Relaxed surfaces of Rh2Mo2C2Ti2N (P63mc)

Miller indices refer to the conventional cell with roughly a = 3.0 Å, c = 27.9 Å. A slab's termination, or an adsorbate's site, needn't be the most stable one. Unless it was free, the lattice is the bulk crystal's, which may come from another functional.

A (0001) slab (4 C, 4 Mo, 2 N, 4 Rh and 4 Ti atoms), relaxed in r2SCAN with the first 9 atoms held:
18
Lattice="2.9554 0 0 -1.4777 2.5594 0 0 0 40.2467" pbc="T T F"
Rh 1.478 0.853 6.187
Mo 0 1.706 8.242
C 0 0 9.461
Ti 1.478 0.853 10.679
N 0 1.706 11.962
Ti 0 0 13.25
C 1.478 0.853 14.47
Mo 0 1.706 15.684
Rh 0 0 17.789
Rh 0 1.706 19.959
Mo 1.478 0.853 22.104
C 0 0 23.308
Ti 0 1.706 24.535
N 1.478 0.853 25.817
Ti 0 0 27.108
C 0 1.706 28.324
Mo 1.478 0.853 29.545
Rh 0 0 31.599

A (0001) slab with H2O added as an adsorbate (28 C, 2 H, 28 Mo, 14 N, 1 O, 28 Rh and 28 Ti atoms), relaxed in r2SCAN with the first 63 atoms held:
129
Lattice="-1.4777 7.6783 0 -7.3885 2.5594 0 0 0 40.2467" pbc="T T F"
Rh -1.478 0.853 6.187
Rh -5.911 3.413 6.187
Rh -2.955 3.413 6.187
Rh -7.388 5.972 6.187
Rh -4.433 5.972 6.187
Rh -1.478 5.972 6.187
Rh -5.911 8.531 6.187
Mo -2.955 1.706 8.242
Mo -7.388 4.266 8.242
Mo -4.433 4.266 8.242
Mo -1.478 4.266 8.242
Mo -5.911 6.825 8.242
Mo -2.955 6.825 8.242
Mo -7.388 9.385 8.242
C 0 0 9.461
C -4.433 2.559 9.461
C -1.478 2.559 9.461
C -5.911 5.119 9.461
C -2.955 5.119 9.461
C -7.388 7.678 9.461
C -4.433 7.678 9.461
Ti -1.478 0.853 10.679
Ti -5.911 3.413 10.679
Ti -2.955 3.413 10.679
Ti -7.388 5.972 10.679
Ti -4.433 5.972 10.679
Ti -1.478 5.972 10.679
Ti -5.911 8.531 10.679
N -2.955 1.706 11.962
N -7.388 4.266 11.962
N -4.433 4.266 11.962
N -1.478 4.266 11.962
N -5.911 6.825 11.962
N -2.955 6.825 11.962
N -7.388 9.385 11.962
Ti 0 0 13.25
Ti -4.433 2.559 13.25
Ti -1.478 2.559 13.25
Ti -5.911 5.119 13.25
Ti -2.955 5.119 13.25
Ti -7.388 7.678 13.25
Ti -4.433 7.678 13.25
C -1.478 0.853 14.47
C -5.911 3.413 14.47
C -2.955 3.413 14.47
C -7.388 5.972 14.47
C -4.433 5.972 14.47
C -1.478 5.972 14.47
C -5.911 8.531 14.47
Mo -2.955 1.706 15.684
Mo -7.388 4.266 15.684
Mo -4.433 4.266 15.684
Mo -1.478 4.266 15.684
Mo -5.911 6.825 15.684
Mo -2.955 6.825 15.684
Mo -7.388 9.385 15.684
Rh 0 0 17.789
Rh -4.433 2.559 17.789
Rh -1.478 2.559 17.789
Rh -5.911 5.119 17.789
Rh -2.955 5.119 17.789
Rh -7.388 7.678 17.789
Rh -4.433 7.678 17.789
Rh -2.955 1.707 19.962
Rh -7.388 4.266 19.962
Rh -4.433 4.266 19.962
Rh -1.478 4.266 19.962
Rh -5.911 6.825 19.962
Rh -2.955 6.826 19.962
Rh -7.388 9.385 19.962
Mo -1.477 0.854 22.108
Mo -5.91 3.414 22.108
Mo -2.954 3.414 22.107
Mo -7.387 5.974 22.107
Mo -4.432 5.973 22.107
Mo -1.477 5.973 22.107
Mo -5.909 8.533 22.107
C -7.387 2.561 23.312
C -4.432 2.561 23.312
C -1.477 2.561 23.312
C -5.91 5.12 23.312
C -2.954 5.12 23.312
C -7.387 7.68 23.312
C -4.432 7.68 23.312
Ti -2.955 1.708 24.539
Ti -7.387 4.267 24.539
Ti -4.432 4.267 24.538
Ti -1.476 4.267 24.539
Ti -5.91 6.827 24.539
Ti -2.954 6.827 24.539
Ti -7.388 9.386 24.539
N -1.476 0.853 25.821
N -5.911 3.414 25.821
N -2.954 3.414 25.818
N -7.387 5.973 25.82
N -4.432 5.974 25.82
N -1.476 5.975 25.821
N -5.91 8.533 25.82
Ti -7.387 2.561 27.115
Ti -4.433 2.562 27.109
Ti -1.476 2.56 27.11
Ti -5.912 5.12 27.11
Ti -2.953 5.121 27.109
Ti -7.386 7.682 27.11
Ti -4.43 7.678 27.111
C -2.956 1.708 28.32
C -7.386 4.267 28.334
C -4.428 4.269 28.318
C -1.476 4.265 28.32
C -5.909 6.827 28.326
C -2.955 6.829 28.334
C -7.39 9.385 28.335
Mo -2.957 3.411 29.541
Mo -7.39 5.982 29.545
Mo -4.436 5.964 29.543
Mo -5.903 8.535 29.544
Mo -1.478 0.863 29.552
Mo -5.901 3.413 29.55
Mo -1.486 5.965 29.551
Rh -7.381 2.567 31.606
Rh -4.399 2.563 31.595
Rh -1.492 2.591 31.596
Rh -5.897 5.146 31.597
Rh -2.965 5.095 31.596
Rh -7.375 7.657 31.598
Rh -4.458 7.681 31.596
H -0.874 0.642 34.043
O -1.64 7.671 33.958
H -2.076 6.815 34.064

A (0001) slab with NH3 added as an adsorbate (28 C, 3 H, 28 Mo, 15 N, 28 Rh and 28 Ti atoms), relaxed in r2SCAN with the first 63 atoms held:
130
Lattice="-1.4777 7.6783 0 -7.3885 2.5594 0 0 0 40.2467" pbc="T T F"
Rh -1.478 0.853 6.187
Rh -5.911 3.413 6.187
Rh -2.955 3.413 6.187
Rh -7.388 5.972 6.187
Rh -4.433 5.972 6.187
Rh -1.478 5.972 6.187
Rh -5.911 8.531 6.187
Mo -2.955 1.706 8.242
Mo -7.388 4.266 8.242
Mo -4.433 4.266 8.242
Mo -1.478 4.266 8.242
Mo -5.911 6.825 8.242
Mo -2.955 6.825 8.242
Mo -7.388 9.385 8.242
C 0 0 9.461
C -4.433 2.559 9.461
C -1.478 2.559 9.461
C -5.911 5.119 9.461
C -2.955 5.119 9.461
C -7.388 7.678 9.461
C -4.433 7.678 9.461
Ti -1.478 0.853 10.679
Ti -5.911 3.413 10.679
Ti -2.955 3.413 10.679
Ti -7.388 5.972 10.679
Ti -4.433 5.972 10.679
Ti -1.478 5.972 10.679
Ti -5.911 8.531 10.679
N -2.955 1.706 11.962
N -7.388 4.266 11.962
N -4.433 4.266 11.962
N -1.478 4.266 11.962
N -5.911 6.825 11.962
N -2.955 6.825 11.962
N -7.388 9.385 11.962
Ti 0 0 13.25
Ti -4.433 2.559 13.25
Ti -1.478 2.559 13.25
Ti -5.911 5.119 13.25
Ti -2.955 5.119 13.25
Ti -7.388 7.678 13.25
Ti -4.433 7.678 13.25
C -1.478 0.853 14.47
C -5.911 3.413 14.47
C -2.955 3.413 14.47
C -7.388 5.972 14.47
C -4.433 5.972 14.47
C -1.478 5.972 14.47
C -5.911 8.531 14.47
Mo -2.955 1.706 15.684
Mo -7.388 4.266 15.684
Mo -4.433 4.266 15.684
Mo -1.478 4.266 15.684
Mo -5.911 6.825 15.684
Mo -2.955 6.825 15.684
Mo -7.388 9.385 15.684
Rh 0 0 17.789
Rh -4.433 2.559 17.789
Rh -1.478 2.559 17.789
Rh -5.911 5.119 17.789
Rh -2.955 5.119 17.789
Rh -7.388 7.678 17.789
Rh -4.433 7.678 17.789
Rh -2.955 1.707 19.962
Rh -7.388 4.266 19.962
Rh -4.434 4.266 19.962
Rh -1.478 4.266 19.962
Rh -5.911 6.825 19.962
Rh -2.955 6.825 19.962
Rh -7.388 9.384 19.962
Mo -1.477 0.853 22.107
Mo -5.911 3.413 22.108
Mo -2.955 3.412 22.108
Mo -7.388 5.972 22.107
Mo -4.433 5.973 22.107
Mo -1.478 5.972 22.107
Mo -5.911 8.531 22.108
C 0 0 23.312
C -4.433 2.559 23.312
C -1.478 2.559 23.312
C -5.911 5.119 23.312
C -2.956 5.119 23.312
C -7.389 7.678 23.312
C -4.433 7.679 23.312
Ti -2.956 1.706 24.539
Ti -7.389 4.266 24.538
Ti -4.433 4.265 24.539
Ti -1.477 4.266 24.538
Ti -5.911 6.825 24.538
Ti -2.955 6.825 24.538
Ti -7.388 9.385 24.539
N -1.478 0.853 25.82
N -5.91 3.411 25.821
N -2.957 3.413 25.821
N -7.388 5.972 25.816
N -4.433 5.972 25.82
N -1.478 5.972 25.82
N -5.91 8.533 25.821
Ti -4.433 2.559 27.116
Ti -1.478 2.559 27.107
Ti -5.911 5.119 27.107
Ti -2.96 5.118 27.109
Ti -7.388 7.679 27.107
Ti -4.431 7.683 27.109
Ti -8.863 10.234 27.109
C -2.959 1.706 28.338
C -7.392 4.266 28.314
C -4.431 4.263 28.338
C -1.476 4.269 28.314
C -5.909 6.822 28.314
C -2.955 6.825 28.328
C -7.387 9.388 28.338
Mo -1.467 0.855 29.544
Mo -5.921 3.428 29.549
Mo -2.937 3.414 29.549
Mo -7.388 5.972 29.539
Mo -4.44 5.98 29.544
Mo -1.481 5.962 29.544
Mo -5.919 8.515 29.549
Rh -4.433 2.559 31.616
Rh -1.44 2.562 31.6
Rh -2.939 5.15 31.602
Rh -5.932 5.151 31.6
Rh -7.406 7.644 31.6
Rh -4.415 7.649 31.602
Rh -1.513 7.677 31.602
N -4.433 2.559 33.828
H -5.229 2.036 34.171
H -3.581 2.132 34.171
H -4.489 3.511 34.171
